Relaxed structures: Fd-3m Si(110) on Fm-3m Tl2PtCl6(110)

3 cells of Si(110) on 1 of Tl2PtCl6(110), with [1-1-2] along [1-10]; the film is strained by +3.1% and +3.1% in the plane and −1.4% along its normal. The learned potential PET-MAD placed the film on the substrate, for up to three pairs of terminations. DFT then relaxed up to 6 Å on each side of the interface, with the rest of the substrate held and the rest of the film rigid, and the same atoms of each slab alone.

The interface (Cl36H6Pt6Si72Tl12), relaxed in r2SCAN+rVV10:
132
Lattice="6.8572 0 0 0 9.6976 0 0 0 57.6" pbc="T T F"
Cl 1.765 4.833 6.811
Cl 5.082 4.837 6.805
Pt 3.426 4.846 8.434
Cl 3.422 7.182 8.444
Tl 0.007 2.535 8.513
Cl 3.429 2.512 8.465
Tl 0.001 7.185 8.491
Cl 1.784 4.849 10.11
Cl 5.069 4.851 10.108
Cl 1.653 0.001 10.284
Cl 5.2 9.696 10.289
Pt 0 0 11.934
Cl 6.855 2.333 11.933
Tl 3.427 2.435 11.924
Tl 3.433 7.269 11.919
Cl 0.001 7.366 11.935
Cl 1.646 0 13.585
Cl 5.212 0 13.585
Cl 1.783 4.849 13.723
Cl 5.074 4.849 13.723
Tl 0 2.424 15.368
Cl 3.429 2.521 15.368
Pt 3.429 4.849 15.368
Cl 3.429 7.176 15.368
Tl 0 7.273 15.368
Cl 1.783 4.849 17.014
Cl 5.074 4.849 17.014
Cl 1.646 0 17.151
Cl 5.212 0 17.151
Pt 0 0 18.797
Cl 0 2.327 18.797
Tl 3.429 2.424 18.797
Tl 3.429 7.273 18.797
Cl 0 7.37 18.797
Cl 1.646 0 20.443
Cl 5.212 0 20.443
Cl 1.783 4.849 20.58
Cl 5.074 4.849 20.58
Tl 6.853 2.413 22.071
Tl 6.853 7.293 22.067
Cl 3.407 2.53 22.226
Cl 3.446 7.194 22.204
Pt 3.427 4.862 22.251
Cl 1.758 4.901 23.949
Cl 5.238 0.079 23.965
Cl 5.087 4.85 23.955
Cl 1.603 9.613 23.974
Tl 3.347 2.641 25.506
Tl 3.477 7.178 25.486
Pt 6.847 0.056 25.558
Cl 0.292 3.296 27.015
Cl 6.523 6.599 27.032
Cl 5.105 0.301 27.109
Cl 1.732 9.605 27.124
Si 3.465 3.773 28.609
Si 3.353 6.156 28.635
Si 1.245 2.995 28.885
Si 5.569 6.939 28.893
Si 1.056 0.622 29.093
Si 5.764 9.312 29.092
Si 4.503 3.009 30.596
Si 2.306 6.936 30.604
Si 6.776 3.779 30.663
Si 0.036 6.161 30.67
Si 4.487 0.619 30.751
Si 2.329 9.323 30.756
Si 1.127 2.957 32.538
Si 3.398 3.772 32.54
Si 3.417 6.171 32.543
Si 5.686 6.989 32.542
Si 1.103 0.55 32.567
Si 5.712 9.396 32.565
Si 4.537 0.536 34.443
Si 4.56 2.943 34.444
Si 6.823 3.768 34.443
Si 6.846 6.176 34.444
Si 2.252 7.001 34.443
Si 2.275 9.409 34.444
Si 1.109 0.536 36.337
Si 1.132 2.943 36.338
Si 3.395 3.768 36.337
Si 3.417 6.176 36.338
Si 5.68 7.001 36.337
Si 5.703 9.409 36.338
Si 4.537 0.536 38.23
Si 4.56 2.943 38.231
Si 6.823 3.768 38.23
Si 6.846 6.176 38.231
Si 2.252 7.001 38.23
Si 2.275 9.409 38.231
Si 1.109 0.536 40.124
Si 1.132 2.943 40.125
Si 3.395 3.768 40.124
Si 3.417 6.176 40.125
Si 5.68 7.001 40.124
Si 5.703 9.409 40.125
Si 4.537 0.536 42.017
Si 4.56 2.943 42.018
Si 6.823 3.768 42.017
Si 6.846 6.176 42.018
Si 2.252 7.001 42.017
Si 2.275 9.409 42.018
Si 1.109 0.536 43.911
Si 1.132 2.943 43.912
Si 3.395 3.768 43.911
Si 3.417 6.176 43.912
Si 5.68 7.001 43.911
Si 5.703 9.409 43.912
Si 4.537 0.539 45.799
Si 4.563 2.946 45.799
Si 6.822 3.771 45.799
Si 6.848 6.179 45.799
Si 2.251 7.004 45.799
Si 2.277 9.411 45.799
Si 1.102 0.545 47.683
Si 1.139 2.943 47.683
Si 3.388 3.778 47.683
Si 3.425 6.176 47.683
Si 5.673 7.011 47.683
Si 5.711 9.408 47.683
Si 4.516 0.558 49.527
Si 4.584 2.935 49.528
Si 6.801 3.791 49.527
Si 0.012 6.168 49.528
Si 2.23 7.023 49.527
Si 2.298 9.4 49.528
H 5.168 0.099 50.792
H 1.646 0.165 50.792
H 0.596 3.331 50.792
H 3.932 3.397 50.792
H 2.882 6.564 50.792
H 6.218 6.63 50.792

The strained slab of Fd-3m Si(110) alone (H6Si72), relaxed in r2SCAN+rVV10:
78
Lattice="6.8572 0 0 0 9.6976 0 0 0 35.84" pbc="T T F"
Si 1.114 0.534 6.892
Si 3.4 3.767 6.891
Si 5.685 7 6.892
Si 1.372 2.778 7.523
Si 3.657 6.01 7.523
Si 5.943 9.243 7.522
Si 4.511 2.989 8.818
Si 6.797 6.22 8.817
Si 2.225 9.453 8.817
Si 4.428 0.623 8.854
Si 6.714 3.854 8.854
Si 2.142 7.087 8.854
Si 1.102 0.559 10.713
Si 1.125 2.963 10.697
Si 3.388 3.794 10.713
Si 3.411 6.197 10.697
Si 5.675 7.025 10.713
Si 5.694 9.428 10.697
Si 4.528 0.56 12.605
Si 4.551 2.967 12.606
Si 6.814 3.792 12.605
Si 6.837 6.2 12.606
Si 2.242 7.025 12.605
Si 2.265 9.432 12.606
Si 1.099 0.56 14.499
Si 1.122 2.967 14.5
Si 3.385 3.792 14.499
Si 3.408 6.2 14.5
Si 5.671 7.025 14.499
Si 5.694 9.432 14.5
Si 4.528 0.56 16.392
Si 4.551 2.967 16.393
Si 6.814 3.792 16.392
Si 6.837 6.2 16.393
Si 2.242 7.025 16.392
Si 2.265 9.432 16.393
Si 1.099 0.56 18.286
Si 1.122 2.967 18.287
Si 3.385 3.792 18.286
Si 3.408 6.2 18.287
Si 5.671 7.025 18.286
Si 5.694 9.432 18.287
Si 4.528 0.56 20.179
Si 4.551 2.967 20.18
Si 6.814 3.792 20.179
Si 6.837 6.2 20.18
Si 2.242 7.025 20.179
Si 2.265 9.432 20.18
Si 1.099 0.56 22.073
Si 1.122 2.967 22.074
Si 3.385 3.792 22.073
Si 3.408 6.2 22.074
Si 5.671 7.025 22.073
Si 5.694 9.432 22.074
Si 4.527 0.563 23.961
Si 4.553 2.97 23.961
Si 6.813 3.795 23.961
Si 6.839 6.203 23.961
Si 2.241 7.028 23.961
Si 2.267 9.435 23.961
Si 1.092 0.57 25.845
Si 1.13 2.967 25.845
Si 3.378 3.802 25.845
Si 3.416 6.199 25.845
Si 5.664 7.035 25.845
Si 5.701 9.432 25.845
Si 4.506 0.582 27.689
Si 4.574 2.959 27.69
Si 6.792 3.815 27.689
Si 0.003 6.192 27.69
Si 2.22 7.047 27.689
Si 2.288 9.424 27.69
H 5.158 0.123 28.954
H 1.637 0.189 28.954
H 0.587 3.355 28.954
H 3.922 3.421 28.954
H 2.873 6.588 28.954
H 6.208 6.654 28.954
